Relaxed structures from a DFT study of the intrinsic stacking fault on (111) in a random zinc-blende Ga0.5Al0.5As alloy

They can include metastable forms and reference structures, such as a clean host or a free molecule. Learned potentials proposed many of the starting structures, and made any amorphous part.

The alloy (36 Al, 72 As and 36 Ga atoms), relaxed in r2SCAN:
144
Lattice="12.0372 -6.9497 0 0 13.8994 0 -2.0062 1.1583 19.6871" pbc="T T T"
Al 8.026 -4.634 0.419
Al 6.023 -1.164 0.415
Ga 10.035 -1.157 0.423
Ga -0.001 2.32 0.424
Al 4.008 2.316 0.414
Al 8.026 2.316 0.42
Al 2.006 5.791 0.417
Ga 6.021 5.79 0.426
Ga 10.034 5.791 0.424
Ga -0.001 9.271 0.418
Al 4.019 9.263 0.418
Ga 2.004 12.74 0.42
As 8.027 -4.63 2.885
As 6.018 -1.16 2.882
As 10.033 -1.156 2.891
As -0.003 2.321 2.89
As 4.006 2.316 2.882
As 8.022 2.313 2.884
As 2.006 5.793 2.885
As 6.016 5.79 2.891
As 10.028 5.79 2.889
As 0.001 9.265 2.886
As 4.019 9.265 2.884
As 2.007 12.738 2.888
Ga 6.023 -3.474 3.712
Ga 10.028 -3.468 3.71
Al -0.001 -0.001 3.7
Al 4.014 -0.001 3.702
Ga 8.022 -0.006 3.71
Ga 2.002 3.48 3.71
Al 6.014 3.469 3.701
Al 10.026 3.469 3.701
Ga 0.003 6.95 3.71
Ga 4.011 6.952 3.712
Al 8.02 6.953 3.702
Al 2.012 10.419 3.701
As 6.019 -3.475 6.166
As 10.03 -3.473 6.166
As -0.002 0.002 6.161
As 4.01 -0.002 6.16
As 8.025 -0.001 6.166
As 2.005 3.475 6.167
As 6.016 3.473 6.158
As 10.031 3.476 6.159
As 4.014 6.948 6.168
As 8.022 6.949 6.16
As -0.001 6.955 6.167
As 2.004 10.428 6.159
Ga 4.015 -2.319 6.983
Ga 8.022 -2.316 6.981
Al 2.007 1.157 6.981
Ga 6.017 1.154 6.981
Al 10.028 1.163 6.982
Al -0.001 4.638 6.98
Al 4.013 4.628 6.982
Ga 8.02 4.63 6.981
Ga 2.012 8.114 6.98
Ga 6.018 8.11 6.982
Al 10.025 8.108 6.981
Al -0.002 11.585 6.981
As 10.032 -5.791 9.437
As 4.013 -2.316 9.439
As 8.026 -2.318 9.438
As 2.005 1.158 9.438
As 6.021 1.154 9.437
As 10.035 1.159 9.438
As 0.003 4.634 9.438
As 4.012 4.633 9.438
As 8.027 4.633 9.439
As 2.009 8.107 9.439
As 6.02 8.104 9.439
As 0 11.585 9.437
Al 2.005 -1.158 10.256
Ga 6.021 -1.163 10.256
Ga 10.029 -1.158 10.255
Al -0.002 2.318 10.259
Ga 4.017 2.315 10.258
Ga 8.023 2.314 10.255
Al 2.008 5.792 10.259
Al 6.018 5.785 10.255
Al 10.031 5.794 10.256
Al 0.004 9.27 10.258
Ga 4.017 9.268 10.253
Ga 8.021 9.267 10.257
As 8.023 -4.633 12.716
As 2.006 -1.157 12.712
As 6.016 -1.159 12.714
As 10.032 -1.157 12.713
As -0.001 2.319 12.715
As 4.012 2.316 12.716
As 8.025 2.317 12.714
As 2.004 5.793 12.715
As 6.018 5.792 12.711
As 10.028 5.793 12.713
As -0.002 9.268 12.714
As 4.011 9.267 12.713
Al 10.031 -3.473 13.531
Al 4.011 -0.001 13.533
Al 8.025 -0.003 13.527
Al 2.006 3.475 13.532
Ga 6.019 3.477 13.531
Al 10.03 3.479 13.532
Ga 8.022 6.949 13.534
Al 0 6.953 13.533
Ga 4.014 6.951 13.533
Ga 2.004 10.427 13.534
Ga 6.018 10.422 13.53
Ga -0.001 13.898 13.535
As 6.02 -3.476 15.989
As 10.031 -3.478 15.988
As -0.001 0.001 15.991
As 4.018 0.002 15.988
As 8.025 0 15.986
As 2.009 3.475 15.988
As 6.02 3.473 15.99
As 10.032 3.473 15.988
As -0.001 6.95 15.989
As 4.011 6.951 15.991
As 8.028 6.952 15.991
As 2.007 10.422 15.991
Al 10.032 -5.791 16.817
Al 4.012 -2.313 16.811
Ga 8.03 -2.314 16.815
Ga 2.005 1.156 16.813
Al 6.023 1.158 16.818
Ga 10.028 1.158 16.818
Ga -0.004 4.631 16.815
Al 4.014 4.635 16.813
Ga 8.029 4.634 16.812
Al 2.004 8.106 16.814
Al 6.019 8.104 16.81
Ga -0.001 11.583 16.812
As 10.03 -5.789 19.283
As 4.015 -2.319 19.276
As 8.026 -2.316 19.282
As 2.008 1.155 19.28
As 6.02 1.159 19.281
As 10.032 1.161 19.284
As -0.003 4.634 19.282
As 4.013 4.632 19.278
As 8.024 4.635 19.28
As 2.007 8.106 19.28
As 6.021 8.107 19.278
As 0.003 11.581 19.28

The alloy (36 Al, 72 As and 36 Ga atoms), relaxed in r2SCAN:
144
Lattice="12.0372 -6.9497 0 0 13.8994 0 0 -2.3166 19.6871" pbc="T T T"
Al 8.026 -4.639 0.414
Ga 2.007 -1.154 0.425
Al 6.014 -1.16 0.418
Al 10.032 -1.159 0.418
Ga 0.002 2.32 0.422
Al 4.013 2.316 0.415
Ga 8.027 2.317 0.424
Ga 2.005 5.794 0.423
Al 6.023 5.789 0.42
Al 10.033 5.795 0.421
Ga 0.003 9.266 0.415
Ga 4.009 9.265 0.422
As 8.025 -4.636 2.881
As 2.004 -1.155 2.891
As 6.013 -1.159 2.885
As 10.028 -1.164 2.883
As 0.001 2.319 2.89
As 4.013 2.318 2.884
As 8.023 2.315 2.89
As 12.035 2.315 2.884
As 2.007 5.79 2.889
As 6.025 5.79 2.885
As 10.033 5.793 2.887
As 4.013 9.263 2.889
Ga 12.035 -6.943 3.709
Al 6.021 -3.476 3.702
Ga 10.029 -3.482 3.711
Ga 4.009 0.005 3.711
Al 8.021 -0.006 3.701
Al 12.032 -0.005 3.7
Ga 2.009 3.473 3.71
Ga 6.018 3.476 3.712
Al 10.028 3.476 3.702
Al 4.019 6.943 3.701
Ga 8.03 6.95 3.713
Al 2.005 10.423 3.7
As 6.017 -3.478 6.159
As 10.032 -3.476 6.166
As 0 0.001 6.165
As 4.011 -0.001 6.167
As 8.023 -0.003 6.158
As 2.006 3.478 6.167
As 6.021 3.472 6.167
As 10.029 3.473 6.16
As 8.026 6.949 6.166
As 0 6.95 6.158
As 4.011 6.952 6.159
As 2.005 10.425 6.16
Ga 10.028 -5.791 6.981
Al 4.013 -2.319 6.981
Ga 8.023 -2.321 6.981
Al 12.035 -2.312 6.981
Al 2.005 1.162 6.98
Al 6.02 1.153 6.982
Ga 10.027 1.155 6.982
Ga 4.019 4.638 6.98
Ga 8.025 4.635 6.982
Al 12.032 4.633 6.981
Al 2.004 8.109 6.981
Ga 6.022 8.105 6.983
As 10.031 -5.79 9.438
As 4.01 -2.314 9.438
As 8.025 -2.318 9.437
As 2.007 1.162 9.438
As 6.016 1.16 9.438
As 10.032 1.16 9.44
As 0.002 4.637 9.438
As 4.013 4.635 9.439
As 8.024 4.632 9.439
As 2.005 8.112 9.437
As 6.018 8.111 9.439
As -0.001 11.586 9.437
Ga 8.026 -4.636 10.255
Ga 12.034 -4.63 10.255
Al 2.003 -1.155 10.26
Ga 6.022 -1.159 10.258
Ga 10.028 -1.159 10.255
Al 4.014 2.319 10.259
Al 8.023 2.312 10.255
Al 2.009 5.797 10.258
Ga 6.022 5.795 10.253
Ga 10.026 5.793 10.258
Al -0.001 9.271 10.256
Al 4.01 9.269 10.256
As 8.024 -4.636 12.713
As 2.007 -1.159 12.715
As 6.019 -1.162 12.716
As 10.033 -1.16 12.714
As 0.002 2.315 12.713
As 4.012 2.315 12.715
As 8.026 2.315 12.711
As 12.036 2.316 12.713
As 2.006 5.79 12.715
As 6.018 5.79 12.713
As 10.031 5.789 12.716
As 4.014 9.265 12.712
Al 6.018 -3.478 13.533
Al 10.032 -3.48 13.527
Al 0.001 0 13.532
Al 4.013 -0.002 13.533
Ga 8.027 0 13.531
Al 2.008 3.475 13.532
Ga 6.021 3.474 13.533
Ga 10.029 3.472 13.535
Ga 8.025 6.946 13.529
Al 0.001 6.952 13.533
Ga 4.012 6.95 13.534
Ga 2.006 10.421 13.535
As 6.024 -3.472 15.988
As 10.031 -3.473 15.986
As 0 -0.002 15.988
As 4.013 0.002 15.989
As 8.025 -0.001 15.99
As 2.005 3.475 15.988
As 6.015 3.477 15.991
As 10.034 3.477 15.991
As 0.001 6.95 15.989
As 4.014 6.949 15.991
As 8.024 6.951 15.988
As 2.005 10.426 15.991
Ga 10.035 -5.789 16.812
Ga 4.011 -2.318 16.813
Al 8.028 -2.314 16.817
Ga 2.001 1.16 16.817
Al 6.021 1.159 16.813
Ga 10.033 1.156 16.812
Ga 0.001 4.633 16.817
Al 4.006 4.634 16.815
Al 8.025 4.632 16.808
Ga 2.007 8.109 16.813
Al 6.016 8.113 16.812
Al 0.002 11.584 16.818
As 10.03 -5.791 19.28
As 4.011 -2.317 19.281
As 8.024 -2.318 19.281
As 2.006 1.162 19.283
As 6.02 1.158 19.279
As 10.032 1.16 19.281
As 0.001 4.633 19.282
As 4.014 4.631 19.281
As 8.026 4.63 19.275
As 2.007 8.113 19.281
As 6.019 8.106 19.278
As 0.002 11.584 19.283

The alloy (36 Al, 72 As and 36 Ga atoms), relaxed in r2SCAN:
144
Lattice="12.0372 -6.9497 0 0 13.8994 0 2.0062 1.1583 19.6873" pbc="T T T"
Al 12.037 -4.634 0.419
Ga 6.016 -1.16 0.422
Al 10.033 -1.164 0.414
Ga 4.011 2.321 0.422
Al 8.018 2.317 0.419
Al 12.041 2.317 0.412
Ga 2.009 5.793 0.422
Al 6.017 5.792 0.421
Ga 10.031 5.789 0.423
Ga 4.012 9.27 0.425
Al 8.029 9.263 0.416
Ga 2.009 12.74 0.421
As 12.039 -4.63 2.885
As 6.02 -1.16 2.889
As 10.032 -1.161 2.881
As 4.01 2.32 2.888
As 8.02 2.317 2.885
As 12.035 2.312 2.879
As 2.008 5.794 2.89
As 6.02 5.794 2.888
As 10.029 5.789 2.89
As 4.014 9.265 2.891
As 8.033 9.265 2.882
As 2.004 12.74 2.888
Ga 10.036 -3.474 3.713
Al 4.012 0 3.701
Al 8.028 -0.001 3.702
Ga 12.035 -0.006 3.709
Ga 2.004 3.482 3.709
Ga 6.015 3.48 3.71
Al 10.029 3.469 3.701
Ga 4.016 6.949 3.711
Ga 8.026 6.953 3.712
Al 12.033 6.952 3.701
Al 2.001 10.419 3.701
Al 6.027 10.419 3.701
As 10.032 -3.475 6.166
As 4.012 0.002 6.16
As 8.023 -0.002 6.16
As 12.039 0 6.165
As 2.007 3.477 6.165
As 6.018 3.475 6.167
As 10.03 3.473 6.158
As 8.028 6.948 6.168
As 12.036 6.949 6.159
As 4.013 6.955 6.168
As 2.007 10.426 6.158
As 6.018 10.428 6.159
Ga 8.028 -2.319 6.983
Ga 12.035 -2.316 6.98
Al 2.001 1.158 6.98
Al 6.02 1.157 6.981
Ga 10.03 1.154 6.98
Al 4.012 4.638 6.98
Al 8.027 4.628 6.982
Ga 12.034 4.63 6.982
Al 2.004 8.113 6.981
Ga 6.025 8.114 6.98
Ga 10.031 8.11 6.982
Al 4.011 11.585 6.981
As 8.023 -2.316 9.44
As 12.036 -2.318 9.438
As 2.004 1.159 9.437
As 6.015 1.158 9.438
As 10.03 1.154 9.437
As 4.012 4.634 9.439
As 8.021 4.632 9.438
As 12.036 4.633 9.439
As 2.007 8.109 9.438
As 6.018 8.107 9.439
As 10.029 8.104 9.439
As 4.01 11.584 9.436
Ga 12.031 -4.633 10.257
Al 6.015 -1.158 10.256
Ga 10.031 -1.163 10.255
Al 4.008 2.318 10.259
Ga 8.027 2.314 10.258
Ga 12.033 2.314 10.255
Ga 2.002 5.792 10.255
Al 6.018 5.792 10.259
Al 10.028 5.785 10.255
Al 4.014 9.27 10.258
Ga 8.028 9.268 10.254
Al 2.004 12.743 10.256
As 12.039 -4.633 12.716
As 6.022 -1.157 12.712
As 10.032 -1.159 12.714
As 4.015 2.318 12.715
As 8.027 2.316 12.716
As 12.04 2.317 12.714
As 2.01 5.793 12.713
As 6.019 5.793 12.716
As 10.033 5.792 12.711
As 4.013 9.268 12.714
As 8.026 9.267 12.713
As 2.006 12.743 12.713
Ga 10.032 -3.477 13.529
Ga 4.014 -0.002 13.535
Al 8.026 -0.001 13.533
Al 12.039 -0.003 13.527
Al 2.008 3.477 13.532
Al 6.021 3.475 13.533
Ga 10.034 3.477 13.531
Ga 12.036 6.949 13.534
Al 4.015 6.952 13.533
Ga 8.028 6.951 13.534
Al 2.008 10.429 13.532
Ga 6.019 10.427 13.533
As 10.028 -3.475 15.988
As 4.011 0.002 15.991
As 8.028 0.002 15.989
As 12.036 0.001 15.985
As 2.007 3.471 15.988
As 6.02 3.474 15.989
As 10.03 3.473 15.99
As 4.012 6.949 15.989
As 8.02 6.951 15.992
As 12.038 6.952 15.99
As 2.007 10.423 15.988
As 6.02 10.422 15.99
Al 8.021 -2.311 16.813
Ga 12.039 -2.315 16.809
Al 2.006 1.156 16.817
Ga 6.018 1.157 16.815
Al 10.032 1.158 16.818
Ga 4.012 4.633 16.817
Al 8.024 4.634 16.814
Ga 12.038 4.634 16.811
Ga 2.007 8.105 16.816
Al 6.012 8.109 16.816
Al 10.031 8.105 16.811
Ga 4.015 11.584 16.811
As 8.026 -2.319 19.279
As 12.038 -2.32 19.278
As 2.008 1.156 19.282
As 6.018 1.161 19.283
As 10.032 1.159 19.281
As 4.012 4.634 19.283
As 8.023 4.636 19.28
As 12.035 4.63 19.279
As 2.007 8.107 19.281
As 6.02 8.112 19.282
As 10.03 8.106 19.278
As 4.016 11.585 19.279

The alloy (36 Al, 72 As and 36 Ga atoms), relaxed in r2SCAN:
144
Lattice="12.0372 -6.9497 0 0 13.8994 0 0 -2.3166 19.687" pbc="T T T"
Al 10.033 -5.794 0.406
Ga 4.01 -2.313 0.402
Al 8.025 -2.313 0.405
Ga 2.004 1.154 0.403
Al 6.02 1.163 0.407
Al 10.03 1.16 0.406
Ga 0.001 4.627 0.4
Al 4.012 4.633 0.408
Ga 8.026 4.638 0.405
Ga 2.006 8.107 0.401
Al 6.016 8.109 0.409
Ga 0.002 11.585 0.403
As 10.03 -5.793 2.872
As 4.018 -2.316 2.87
As 8.03 -2.316 2.871
As 2.004 1.157 2.871
As 6.022 1.159 2.873
As 10.031 1.161 2.87
As 0 4.629 2.87
As 4.009 4.631 2.872
As 8.022 4.635 2.873
As 12.035 4.636 2.871
As 2.009 8.108 2.87
As 6.018 8.108 2.872
Ga 12.035 -6.946 3.701
Al 6.028 -3.476 3.696
Ga 10.033 -3.48 3.703
Ga 4.012 0.003 3.696
Al 8.029 -0.002 3.699
Ga 2.006 3.47 3.7
Ga 6.014 3.478 3.703
Al 10.028 3.477 3.695
Al 4.016 6.946 3.697
Ga 8.025 6.95 3.703
Al 0 6.95 3.692
Al 2.008 10.43 3.689
As 12.035 -6.948 6.166
As 6.021 -3.477 6.163
As 10.031 -3.477 6.169
As 4.012 -0.001 6.163
As 8.027 -0.004 6.164
As 2.007 3.479 6.167
As 6.02 3.475 6.169
As 10.026 3.474 6.162
As 8.024 6.948 6.168
As -0.001 6.952 6.159
As 4.013 6.952 6.163
As 2.005 10.427 6.158
Ga 10.027 -5.793 6.986
Al 4.015 -2.318 6.979
Ga 8.026 -2.322 6.99
Al 12.035 -2.312 6.98
Al 2.006 1.161 6.978
Al 6.021 1.153 6.981
Ga 10.028 1.156 6.989
Ga 4.018 4.638 6.986
Ga 8.022 4.635 6.989
Al 12.031 4.632 6.98
Al 2.004 8.111 6.98
Ga 6.022 8.105 6.99
As 10.031 -5.793 9.442
As 4.011 -2.316 9.437
As 8.026 -2.321 9.445
As 2.007 1.159 9.437
As 6.016 1.157 9.437
As 10.032 1.158 9.445
As 0.002 4.634 9.438
As 4.013 4.632 9.444
As 8.024 4.629 9.444
As 2.005 8.11 9.436
As 6.018 8.109 9.445
As -0.001 11.584 9.437
Ga 8.026 -4.638 10.261
Ga 12.035 -4.632 10.256
Al 2.003 -1.157 10.259
Ga 6.021 -1.159 10.26
Ga 10.03 -1.161 10.259
Al 4.013 2.316 10.26
Al 8.022 2.309 10.257
Al 2.008 5.796 10.259
Ga 6.022 5.794 10.258
Ga 10.027 5.791 10.261
Al 0 9.27 10.258
Al 4.009 9.268 10.257
As 8.024 -4.633 12.719
As 2.007 -1.156 12.715
As 6.019 -1.158 12.718
As 10.033 -1.157 12.718
As 0.002 2.318 12.714
As 4.012 2.318 12.717
As 8.025 2.318 12.714
As 12.035 2.319 12.715
As 2.005 5.794 12.716
As 6.018 5.794 12.717
As 10.031 5.793 12.718
As 4.014 9.269 12.712
Al 6.017 -3.475 13.535
Al 10.033 -3.477 13.53
Al 0.001 0.002 13.532
Al 4.013 0.001 13.536
Ga 8.027 0.003 13.534
Al 2.007 3.478 13.533
Ga 6.021 3.476 13.535
Ga 10.029 3.475 13.536
Ga 8.025 6.948 13.535
Al 0.001 6.955 13.535
Ga 4.011 6.953 13.535
Ga 2.006 10.423 13.535
As 6.022 -3.474 15.991
As 10.031 -3.476 15.989
As -0.001 -0.005 15.99
As 4.014 -0.002 15.993
As 8.026 -0.003 15.992
As 2.005 3.471 15.99
As 6.015 3.475 15.993
As 10.033 3.476 15.993
As 0 6.946 15.992
As 4.013 6.946 15.992
As 8.024 6.948 15.995
As 2.006 10.423 15.991
Ga 10.035 -5.791 16.81
Ga 4.01 -2.32 16.81
Al 8.028 -2.317 16.813
Ga 2.001 1.154 16.813
Al 6.021 1.159 16.809
Ga 10.033 1.159 16.808
Ga 0.001 4.628 16.814
Al 4.005 4.632 16.81
Al 8.024 4.629 16.807
Ga 2.006 8.106 16.807
Al 6.015 8.112 16.809
Al 0.003 11.58 16.811
As 10.028 -5.794 19.268
As 4.015 -2.313 19.267
As 8.025 -2.313 19.268
As 12.036 -2.318 19.269
As 2.009 1.156 19.268
As 6.018 1.161 19.266
As 10.032 1.16 19.266
As 4.014 4.632 19.266
As 8.024 4.638 19.266
As 2.006 8.108 19.265
As 6.021 8.107 19.266
As -0.001 11.583 19.266

The alloy (36 Al, 72 As and 36 Ga atoms), relaxed in r2SCAN:
144
Lattice="12.0372 -6.9497 0 0 13.8994 0 2.0062 1.1583 19.6872" pbc="T T T"
Al 8.025 -2.314 0.406
Ga 12.038 -2.321 0.399
Ga 2.003 1.155 0.402
Al 6.022 1.163 0.407
Al 10.032 1.157 0.407
Al 4.012 4.635 0.406
Ga 8.025 4.637 0.406
Ga 12.039 4.633 0.399
Ga 2.005 8.103 0.404
Al 6.013 8.106 0.409
Al 10.03 8.106 0.408
Ga 4.009 11.583 0.401
As 8.026 -2.316 2.871
As 12.036 -2.32 2.87
As 2.004 1.159 2.871
As 6.025 1.16 2.871
As 10.035 1.157 2.87
As 4.009 4.633 2.872
As 8.028 4.634 2.874
As 12.038 4.636 2.868
As 2.007 8.105 2.871
As 6.014 8.106 2.873
As 10.026 8.109 2.872
As 4.016 11.584 2.87
Ga 10.032 -3.475 3.703
Al 4.015 0.006 3.692
Al 8.033 -0.001 3.699
Ga 12.04 -0.007 3.699
Ga 2.003 3.477 3.7
Ga 6.018 3.481 3.699
Al 10.038 3.472 3.694
Ga 4.012 6.946 3.705
Ga 8.019 6.952 3.704
Al 12.032 6.952 3.694
Al 2.006 10.426 3.689
Al 6.023 10.422 3.696
As 10.031 -3.476 6.168
As 4.012 0.003 6.16
As 8.028 -0.002 6.165
As 12.038 -0.003 6.166
As 2.003 3.476 6.166
As 6.02 3.475 6.165
As 10.034 3.471 6.161
As 8.025 6.949 6.169
As 12.032 6.948 6.162
As 4.013 6.955 6.169
As 2.005 10.427 6.157
As 6.02 10.428 6.163
Ga 8.029 -2.319 6.991
Ga 12.033 -2.317 6.986
Al 2 1.157 6.98
Al 6.022 1.157 6.979
Ga 10.034 1.154 6.988
Al 4.011 4.637 6.978
Al 8.028 4.628 6.981
Ga 12.034 4.631 6.989
Al 2.003 8.113 6.98
Ga 6.025 8.115 6.987
Ga 10.029 8.11 6.987
Al 4.01 11.586 6.98
As 8.025 -2.315 9.446
As 12.037 -2.317 9.442
As 2.006 1.16 9.437
As 6.018 1.16 9.438
As 10.033 1.155 9.444
As 4.014 4.635 9.437
As 8.023 4.633 9.438
As 12.038 4.634 9.445
As 2.008 8.11 9.438
As 6.02 8.109 9.444
As 10.03 8.105 9.443
As 4.011 11.586 9.436
Ga 12.033 -4.633 10.261
Al 6.015 -1.156 10.257
Ga 10.033 -1.162 10.261
Al 4.01 2.319 10.259
Ga 8.027 2.315 10.26
Ga 12.036 2.314 10.26
Ga 2.004 5.793 10.256
Al 6.02 5.791 10.26
Al 10.028 5.785 10.257
Al 4.014 9.272 10.26
Ga 8.028 9.269 10.259
Al 2.007 12.745 10.257
As 12.035 -4.635 12.718
As 6.018 -1.158 12.712
As 10.029 -1.161 12.719
As 4.012 2.317 12.715
As 8.024 2.314 12.718
As 12.038 2.315 12.718
As 2.007 5.79 12.714
As 6.016 5.79 12.717
As 10.03 5.791 12.714
As 4.009 9.266 12.716
As 8.023 9.266 12.718
As 2.003 12.74 12.714
Ga 10.03 -3.479 13.535
Ga 4.011 -0.003 13.535
Al 8.022 -0.002 13.535
Al 12.038 -0.005 13.53
Al 2.006 3.475 13.532
Al 6.018 3.474 13.536
Ga 10.032 3.476 13.533
Ga 8.025 6.949 13.536
Ga 12.034 6.948 13.536
Al 4.012 6.95 13.533
Al 2.006 10.428 13.535
Ga 6.016 10.426 13.535
As 10.031 -3.473 15.995
As 4.013 0.001 15.991
As 8.03 0.004 15.991
As 12.039 0.002 15.989
As 2.007 3.473 15.989
As 6.022 3.476 15.993
As 10.033 3.474 15.992
As 4.013 6.948 15.99
As 8.022 6.953 15.994
As 12.04 6.953 15.992
As 2.008 10.423 15.992
As 6.021 10.424 15.992
Al 8.023 -2.31 16.81
Ga 12.043 -2.314 16.811
Al 2.01 1.157 16.811
Ga 6.017 1.157 16.81
Al 10.035 1.16 16.813
Ga 4.009 4.631 16.813
Al 8.029 4.636 16.81
Ga 12.04 4.635 16.808
Ga 2.009 8.105 16.814
Al 6.013 8.109 16.81
Al 10.032 8.106 16.807
Ga 4.013 11.583 16.808
As 8.027 -2.319 19.267
As 12.033 -2.32 19.269
As 2.003 1.158 19.266
As 6.02 1.161 19.267
As 10.032 1.16 19.267
As 4.014 4.631 19.269
As 8.024 4.635 19.266
As 12.037 4.632 19.266
As 2.005 8.106 19.269
As 6.019 8.107 19.266
As 10.028 8.112 19.266
As 4.012 11.579 19.265

The alloy (36 Al, 72 As and 36 Ga atoms), relaxed in r2SCAN:
144
Lattice="12.0372 -6.9497 0 0 13.8994 0 -2.0062 1.1583 19.6871" pbc="T T T"
Al 10.033 -5.793 0.408
Ga 4.012 -2.317 0.402
Al 8.025 -2.313 0.404
Ga 2.005 1.155 0.402
Al 6.024 1.16 0.407
Al 10.031 1.155 0.408
Ga 0.001 4.629 0.4
Al 4.011 4.636 0.408
Ga 8.028 4.636 0.402
Ga 2.006 8.103 0.403
Al 6.012 8.11 0.409
Ga 0.003 11.582 0.401
As 10.028 -5.788 2.872
As 4.014 -2.316 2.87
As 8.024 -2.317 2.872
As 2.011 1.157 2.87
As 6.025 1.159 2.871
As 10.033 1.155 2.872
As -0.002 4.631 2.87
As 4.013 4.633 2.872
As 8.026 4.637 2.871
As 2.004 8.105 2.871
As 6.013 8.109 2.873
As 0.002 11.584 2.87
Ga 6.018 -3.475 3.702
Ga 10.028 -3.47 3.704
Al 0 0.006 3.692
Al 4.023 0 3.693
Ga 8.028 -0.006 3.707
Ga 2.004 3.476 3.696
Al 6.023 3.474 3.695
Al 10.031 3.475 3.692
Ga 0.002 6.945 3.7
Ga 4.007 6.951 3.704
Al 8.02 6.954 3.697
Al 2.01 10.422 3.691
As 6.018 -3.476 6.167
As 10.028 -3.473 6.168
As 0 0.002 6.16
As 4.015 -0.003 6.161
As 8.025 -0.002 6.171
As 2.006 3.474 6.163
As 6.021 3.471 6.162
As 10.03 3.479 6.159
As 4.012 6.949 6.169
As 8.019 6.948 6.164
As 0.002 6.954 6.167
As 2.008 10.427 6.16
Ga 4.016 -2.319 6.99
Ga 8.019 -2.317 6.987
Al 2.009 1.156 6.979
Ga 6.019 1.154 6.989
Al 10.03 1.164 6.98
Al 0 4.637 6.979
Al 4.014 4.628 6.98
Ga 8.021 4.631 6.99
Ga 2.012 8.114 6.986
Ga 6.015 8.111 6.988
Al 10.024 8.107 6.98
Al -0.001 11.585 6.979
As 10.03 -5.79 9.437
As 4.012 -2.315 9.445
As 8.024 -2.317 9.443
As 2.004 1.16 9.437
As 6.019 1.155 9.444
As 10.033 1.16 9.438
As 0.001 4.635 9.438
As 4.009 4.633 9.437
As 8.025 4.633 9.446
As 2.006 8.109 9.444
As 6.017 8.105 9.444
As -0.001 11.586 9.436
Al 2.003 -1.156 10.257
Ga 6.02 -1.162 10.261
Ga 10.029 -1.157 10.256
Al -0.003 2.319 10.259
Ga 4.014 2.316 10.261
Ga 8.024 2.314 10.26
Al 2.007 5.792 10.26
Al 6.015 5.785 10.257
Al 10.031 5.795 10.258
Al 0.001 9.272 10.26
Ga 4.016 9.269 10.258
Ga 8.02 9.266 10.261
As 8.026 -4.635 12.719
As 2.009 -1.158 12.712
As 6.019 -1.161 12.719
As 10.034 -1.159 12.714
As 0.003 2.316 12.715
As 4.014 2.314 12.719
As 8.028 2.315 12.718
As 2.007 5.79 12.717
As 6.02 5.791 12.714
As 10.031 5.791 12.715
As 0 9.266 12.717
As 4.013 9.266 12.717
Al 10.034 -3.475 13.532
Al 4.012 -0.002 13.535
Al 8.028 -0.005 13.53
Al 2.008 3.474 13.535
Ga 6.022 3.476 13.533
Al 10.033 3.478 13.535
Ga 4.015 6.949 13.535
Ga 8.024 6.947 13.536
Al 0.002 6.95 13.533
Ga 2.006 10.426 13.536
Ga 6.02 10.421 13.535
Ga 0.001 13.896 13.535
As 6.016 -3.473 15.995
As 10.028 -3.477 15.989
As -0.002 0.001 15.991
As 4.015 0.004 15.991
As 8.023 0.001 15.989
As 2.006 3.476 15.993
As 6.018 3.475 15.992
As 10.029 3.474 15.992
As -0.003 6.948 15.99
As 4.007 6.953 15.993
As 8.024 6.953 15.992
As 2.005 10.424 15.992
Al 10.032 -5.793 16.811
Al 4.008 -2.31 16.809
Ga 8.028 -2.314 16.811
Ga 2.002 1.157 16.81
Al 6.02 1.16 16.812
Ga 10.031 1.155 16.814
Ga -0.006 4.631 16.813
Al 4.013 4.636 16.809
Ga 8.026 4.635 16.808
Al 1.998 8.109 16.81
Al 6.017 8.106 16.807
Ga -0.001 11.583 16.808
As 4.016 -2.318 19.266
As 8.022 -2.319 19.269
As 2.01 1.16 19.267
As 6.02 1.16 19.268
As 10.03 1.156 19.269
As 0.003 4.63 19.268
As 4.011 4.635 19.266
As 8.027 4.631 19.267
As 2.008 8.106 19.266
As 6.017 8.114 19.266
As 10.03 8.107 19.266
As 0.002 11.579 19.265
